Relaxed structures: P63/mmc WSe2(0001) on Fm-3m NaCl(100)

5 cells of WSe2(0001) on 3 of NaCl(100), with [1-100] along [001]; the film is strained by +1.0% and −2.9% in the plane and +0.9% along its normal. The learned potential PET-MAD placed the film on the substrate, for up to three pairs of terminations. DFT then relaxed up to 6 Å on each side of the interface, with the rest of the substrate held and the rest of the film rigid, and the same atoms of each slab alone.

The interface (21 Cl, 21 Na, 40 Se and 20 W atoms), relaxed in r2SCAN+rVV10:
102
Lattice="3.9255 3.9255 0 -7.8509 3.9255 0 0 0 57.6" pbc="T T F"
Cl -1.96 1.96 7.182
Cl -5.885 5.886 7.182
Cl -1.96 5.886 7.182
Na -7.848 3.925 7.288
Na -3.922 3.925 7.288
Na 0.003 3.925 7.288
Na -1.952 1.968 9.996
Cl -7.848 3.925 10.027
Cl -3.923 3.925 10.027
Cl 0.003 3.925 10.027
Na -5.877 5.893 9.996
Na -1.952 5.893 9.996
Na 0 0 12.794
Cl -1.963 1.963 12.794
Cl 1.963 1.963 12.794
Na -3.925 3.925 12.794
Na 0 3.925 12.794
Cl -1.963 5.888 12.794
Cl 0 0 15.57
Na -1.963 1.963 15.57
Na 1.963 1.963 15.57
Cl -3.925 3.925 15.57
Cl 0 3.925 15.57
Na -1.963 5.888 15.57
Na 0 0 18.346
Cl -1.963 1.963 18.346
Cl 1.963 1.963 18.346
Na -3.925 3.925 18.346
Na 0 3.925 18.346
Cl -1.963 5.888 18.346
Cl 0.005 0.008 21.12
Na -1.966 1.963 21.136
Na 1.968 1.971 21.134
Cl -3.926 3.927 21.121
Cl -0.003 3.926 21.121
Na -1.964 5.89 21.135
Na 0.015 0.019 23.87
Cl -1.971 1.959 23.929
Cl 1.983 1.987 23.922
Na -3.927 3.929 23.871
Na -0.005 3.924 23.872
Cl -1.964 5.89 23.927
Se -4.404 2.496 27.249
Se -1.263 3.284 27.25
Se 1.872 4.06 27.246
Se -6.769 4.841 27.247
Se -3.628 5.632 27.245
W -0.736 1.456 28.923
W -3.088 3.814 28.925
W 0.055 4.599 28.926
W -5.448 6.165 28.921
W -2.305 6.949 28.922
Se -4.408 2.495 30.599
Se -1.267 3.279 30.599
Se 1.874 4.061 30.599
Se -6.766 4.845 30.597
Se -3.626 5.633 30.599
Se -2.625 1.907 33.974
Se 0.515 2.692 33.974
Se -4.981 4.262 33.974
Se -1.84 5.047 33.974
Se -4.195 7.403 33.974
W -0.803 1.374 35.653
W -3.158 3.729 35.653
W -0.018 4.514 35.653
W -5.513 6.084 35.653
W -2.373 6.869 35.653
Se -2.626 1.907 37.332
Se 0.515 2.692 37.332
Se -4.981 4.263 37.332
Se -1.841 5.048 37.332
Se -4.196 7.403 37.332
Se -0.797 1.377 40.575
Se -3.152 3.732 40.575
Se -0.012 4.517 40.575
Se -5.508 6.087 40.575
Se -2.367 6.872 40.575
W -2.619 1.911 42.253
W 0.521 2.696 42.253
W -4.975 4.266 42.253
W -1.834 5.051 42.253
W -4.19 7.406 42.253
Se -0.796 1.377 43.931
Se -3.151 3.732 43.931
Se -0.01 4.517 43.931
Se -5.506 6.087 43.931
Se -2.366 6.872 43.931
Se -2.623 1.911 47.252
Se 0.518 2.696 47.252
Se -4.978 4.266 47.252
Se -1.838 5.052 47.252
Se -4.193 7.407 47.252
W -0.801 1.378 48.925
W -3.157 3.733 48.925
W -0.016 4.518 48.925
W -5.512 6.088 48.925
W -2.372 6.873 48.925
Se -2.623 1.91 50.601
Se 0.518 2.696 50.601
Se -4.978 4.266 50.601
Se -1.837 5.051 50.601
Se -4.193 7.406 50.601

The strained slab of P63/mmc WSe2(0001) alone (40 Se and 20 W atoms), relaxed in r2SCAN+rVV10:
60
Lattice="3.9255 3.9255 0 -7.8509 3.9255 0 0 0 38.4" pbc="T T F"
Se -4.42 2.481 7.547
Se -1.279 3.266 7.547
Se 1.861 4.051 7.547
Se -6.775 4.835 7.547
Se -3.635 5.621 7.547
W -0.744 1.445 9.222
W -3.1 3.8 9.222
W 0.041 4.585 9.222
W -5.455 6.155 9.222
W -2.315 6.94 9.222
Se -4.419 2.481 10.897
Se -1.278 3.266 10.897
Se 1.862 4.051 10.897
Se -6.774 4.836 10.897
Se -3.634 5.621 10.897
Se -2.595 1.935 14.167
Se 0.545 2.72 14.167
Se -4.951 4.291 14.167
Se -1.81 5.076 14.167
Se -4.166 7.431 14.167
W -0.773 1.402 15.846
W -3.128 3.757 15.846
W 0.012 4.542 15.846
W -5.483 6.113 15.846
W -2.343 6.898 15.846
Se -2.596 1.936 17.525
Se 0.544 2.721 17.525
Se -4.951 4.291 17.525
Se -1.811 5.076 17.525
Se -4.166 7.431 17.525
Se -0.767 1.405 20.768
Se -3.123 3.76 20.768
Se 0.018 4.545 20.768
Se -5.478 6.115 20.768
Se -2.338 6.901 20.768
W -2.59 1.939 22.446
W 0.551 2.724 22.446
W -4.945 4.294 22.446
W -1.805 5.079 22.446
W -4.16 7.435 22.446
Se -0.766 1.405 24.124
Se -3.121 3.76 24.124
Se 0.019 4.545 24.124
Se -5.476 6.115 24.124
Se -2.336 6.901 24.124
Se -2.593 1.94 27.445
Se 0.547 2.725 27.445
Se -4.948 4.295 27.445
Se -1.808 5.08 27.445
Se -4.163 7.435 27.445
W -0.771 1.406 29.118
W -3.127 3.762 29.118
W 0.014 4.547 29.118
W -5.482 6.117 29.118
W -2.342 6.902 29.118
Se -2.593 1.939 30.794
Se 0.548 2.724 30.794
Se -4.948 4.294 30.794
Se -1.808 5.079 30.794
Se -4.163 7.434 30.794
